Relaxed surfaces of TlAuZn2O4 (R-3m)

Miller indices refer to the conventional cell with roughly a = 3.3 Å, c = 34.6 Å. A slab's termination, or an adsorbate's site, needn't be the most stable one. Unless it was free, the lattice is the bulk crystal's, which may come from another functional.

A (10-14) slab (4 Au, 16 O, 4 Tl and 8 Zn atoms), relaxed in r2SCAN:
32
Lattice="3.3401 0 0 0 12.0703 0 0 0 23.9396" pbc="T T F"
O 1.67 8.818 7.188
O 0 6.136 7.467
Tl 0 10.049 7.713
Zn 1.67 6.958 7.828
Au 0 4.247 8.083
O 1.67 11.586 8.158
Zn 1.67 1.39 8.269
O 0 2.24 8.652
O 1.67 7.088 9.945
O 0 9.737 10.006
Zn 0 7.842 10.586
Tl 1.67 11.103 10.561
Zn 0 2.406 10.697
Au 1.67 5.154 10.652
O 0 0.48 11.095
O 1.67 3.183 11.338
O 0 7.963 12.602
O 1.67 10.666 12.845
Zn 1.67 8.74 13.242
Au 0 5.992 13.287
Tl 0 0.043 13.379
Zn 1.67 3.304 13.353
O 1.67 1.409 13.934
O 0 4.058 13.994
O 1.67 8.906 15.288
Zn 0 9.756 15.671
O 0 11.63 15.782
Au 1.67 6.899 15.857
Zn 0 4.188 16.112
Tl 1.67 1.097 16.227
O 1.67 5.01 16.473
O 0 2.328 16.752

A (11-20) slab (7 Au, 28 O, 7 Tl and 14 Zn atoms), relaxed in r2SCAN:
56
Lattice="5.7852 0 0 1.9284 11.4376 0 0 0 24.4202" pbc="T T F"
O 1.704 1.155 6.996
O 6.01 10.283 6.996
Tl 0 0 7.088
O 3.683 3.702 7.382
O 4.031 7.736 7.382
Zn 1.992 2.952 7.54
Au 3.857 5.719 7.45
Zn 5.721 8.485 7.54
Tl 2.893 0 8.702
O 4.756 1.168 8.783
O 2.958 10.27 8.783
Zn 4.741 3.14 8.895
Au 0.964 5.719 8.949
Zn 2.973 8.297 8.895
O 0.865 3.654 8.953
O 6.849 7.783 8.953
Tl 0 0 10.493
O 1.922 1.163 10.471
O 5.792 10.274 10.471
Zn 1.899 3.115 10.591
O 3.801 3.652 10.592
Au 3.857 5.719 10.61
O 3.912 7.785 10.592
Zn 5.815 8.323 10.591
Tl 2.893 0 12.21
O 4.818 1.153 12.21
Zn 4.788 3.107 12.21
O 0.911 3.655 12.21
Au 0.964 5.719 12.21
O 6.802 7.783 12.21
Zn 2.926 8.33 12.21
O 2.895 10.284 12.21
Zn 1.899 3.115 13.829
O 3.801 3.652 13.828
Au 3.857 5.719 13.81
O 3.912 7.785 13.828
Zn 5.815 8.323 13.829
Tl 0 0 13.927
O 1.922 1.163 13.949
O 5.792 10.274 13.949
Zn 4.741 3.14 15.525
O 0.865 3.654 15.467
Au 0.964 5.719 15.471
O 6.849 7.783 15.467
Zn 2.973 8.297 15.525
O 4.756 1.168 15.637
O 2.958 10.27 15.637
Tl 2.893 0 15.718
Zn 1.992 2.952 16.88
Zn 5.721 8.485 16.88
O 3.683 3.702 17.038
Au 3.857 5.719 16.97
O 4.031 7.736 17.038
Tl 0 0 17.332
O 1.704 1.155 17.424
O 6.01 10.283 17.424

A (10-17) slab (10 Au, 40 O, 10 Tl and 20 Zn atoms), relaxed in r2SCAN:
80
Lattice="6.6801 0 0 -1.67 13.2805 0 0 0 26.8559" pbc="T T F"
O 0.006 12.882 7.553
O 5.014 7.361 8.047
Zn 1.691 12.16 8.011
Zn 4.998 12.161 8.011
O 1.666 7.361 8.062
Au 1.635 1.54 8.34
Tl 0 8.697 8.309
Tl 3.341 8.681 8.316
O 1.668 10.275 8.439
O 5.014 10.275 8.438
O 3.344 12.98 8.361
O 0.005 4.782 8.878
O 3.335 4.779 8.87
Zn 1.672 5.689 9.082
Zn 5.008 5.678 9.051
Au -0.018 3.068 9.883
Au 3.353 3.063 9.875
Zn 5.008 0.322 10.211
Zn 1.666 0.425 10.625
O 3.341 8.83 10.61
O -0.002 8.855 10.621
Tl 1.679 10.317 10.826
Tl 5 10.32 10.825
O -0.072 1.267 10.937
O 3.404 1.264 10.933
O 1.672 6.215 11.126
O 5.007 6.214 11.1
O 3.339 11.829 11.122
O -0.001 11.855 11.074
Zn -0.002 7.117 11.569
Zn 3.342 7.119 11.598
Au 1.664 4.481 12.237
Au 5.012 4.473 12.195
Zn -0.026 1.782 12.864
Zn 3.363 1.786 12.86
O 1.678 10.314 13.129
O 5.003 10.317 13.128
O 1.667 2.702 13.312
O 5.01 2.739 13.336
Tl 3.339 11.846 13.4
O 0 7.601 13.52
O 3.343 7.638 13.544
Tl 0.001 11.775 13.456
O 0.007 0.023 13.727
O 3.332 0.026 13.727
Zn 1.647 8.554 13.996
Zn 5.036 8.558 13.992
Au 3.346 5.86 14.619
Au -0.002 5.867 14.661
Zn 1.668 3.222 15.258
Zn 5.012 3.224 15.286
O 3.338 4.125 15.73
O 0.001 11.791 15.734
O 0.003 4.126 15.755
O 3.341 11.766 15.782
O 1.606 9.076 15.923
O 5.082 9.073 15.919
Tl 0.01 0.021 16.031
Tl 3.331 0.023 16.03
O 1.669 1.511 16.245
O 5.012 1.485 16.235
Zn 3.344 9.916 16.23
Zn 0.002 10.019 16.645
Au 1.657 7.278 16.981
Au 5.028 7.273 16.973
Zn 0.002 4.662 17.805
Zn 3.338 4.651 17.774
O 1.675 5.562 17.986
O 5.005 5.559 17.978
O -0.003 0.066 18.418
O 3.342 0.066 18.416
Tl 5.01 1.643 18.547
Tl 1.669 1.659 18.54
Au 3.375 8.8 18.516
O -0.004 10.641 18.494
O -0.004 2.98 18.809
O 3.344 2.979 18.794
Zn 1.649 11.46 18.845
Zn 5.022 11.46 18.845
O 3.334 10.738 19.303

A (11-23) slab (14 Au, 56 O, 14 Tl and 28 Zn atoms), relaxed in r2SCAN:
112
Lattice="11.599 0 0 0.9618 11.5303 0 0 0 25.9675" pbc="T T F"
Tl 11.555 0.077 6.694
O 1.327 3.429 7.132
O 1.848 9.557 7.242
Zn 2.942 3.377 7.952
Zn 3.489 9.192 7.961
O 3.806 1.71 8.128
O 4.246 7.496 8.08
O 11.017 10.545 8.509
Au 5.706 1.468 8.599
Au 6.148 7.287 8.573
O 7.683 1.222 8.689
Tl 11.576 2.955 8.655
O 10.427 4.796 8.703
O 8.116 7.04 8.682
Tl 12.108 8.635 8.689
O 0.883 0.855 8.922
Zn 8.682 5.287 8.888
Zn 9.267 11.008 8.861
O 1.378 6.703 9.006
Zn 2.737 0.687 9.346
Zn 3.227 6.439 9.316
O 3.685 4.514 9.388
O 4.203 10.299 9.446
Au 5.686 4.341 9.748
Au 6.211 10.143 9.75
O 8.212 9.974 10.135
O 10.155 2.076 10.242
Zn 8.245 2.295 10.19
O 7.677 4.186 10.163
Zn 8.703 8.06 10.204
O 10.606 7.878 10.283
Tl 11.117 0.017 10.378
Tl 11.549 5.791 10.356
O 0.981 3.768 10.618
O 1.467 9.532 10.647
Zn 2.86 3.558 10.956
Zn 3.352 9.317 10.975
O 3.273 1.623 11.103
O 3.753 7.382 11.09
Au 5.289 1.496 11.466
Au 5.761 7.248 11.457
O 7.788 7.122 11.749
O 7.321 1.375 11.755
Zn 8.202 5.182 11.829
Zn 8.694 10.971 11.812
O 10.61 10.754 11.935
O 10.109 4.982 11.975
Tl 11.141 2.949 12.119
Tl 11.616 8.698 12.137
O 0.473 0.879 12.305
O 0.933 6.635 12.314
Zn 2.362 0.688 12.571
O 3.311 4.528 12.627
Zn 2.824 6.452 12.551
O 3.785 10.287 12.657
Au 5.319 4.394 12.984
Au 5.799 10.159 12.984
O 7.326 4.26 13.34
O 7.814 10.031 13.31
Zn 7.813 2.336 13.416
Zn 8.276 8.1 13.396
O 9.705 2.153 13.653
O 10.164 7.909 13.663
Tl 10.62 0.091 13.831
Tl 11.095 5.839 13.849
O 0.528 3.807 13.993
O 0.989 9.564 14.032
Zn 2.436 3.606 14.139
O 2.849 1.667 14.218
O 3.317 7.413 14.213
Zn 2.905 9.348 14.156
Au 4.876 1.541 14.51
Au 5.348 7.293 14.502
O 6.884 1.406 14.877
O 7.364 7.165 14.865
Zn 7.777 5.23 15.011
Zn 8.247 11.001 14.992
O 9.656 5.02 15.349
O 10.132 10.786 15.32
Tl 10.687 2.997 15.611
Tl 11.119 8.771 15.59
O 11.63 0.91 15.685
O 12.081 6.712 15.726
Zn 1.934 0.728 15.764
O 2.96 4.602 15.805
Zn 2.392 6.493 15.777
O 3.387 10.344 15.832
Au 4.951 4.447 16.219
Au 5.388 10.175 16.217
O 7.396 10.02 16.522
O 6.952 4.275 16.58
Zn 7.901 8.101 16.621
Zn 7.41 2.349 16.652
O 9.259 2.085 16.962
O 9.754 7.933 17.046
Zn 1.955 3.501 17.079
Zn 2.332 9.31 17.106
Tl 10.128 0.153 17.279
O 2.521 1.748 17.285
O 11.809 3.992 17.264
Tl 10.66 5.833 17.312
O 2.954 7.566 17.278
Au 4.489 1.501 17.394
Au 4.931 7.321 17.369
O 12.181 9.773 17.459
O 6.831 7.078 17.84
O 6.392 1.292 17.887
Zn 7.695 5.411 18.015
Zn 8.11 11.126 18.006
O 9.751 10.761 18.726
O 9.311 5.359 18.835
Tl 10.681 8.711 19.273
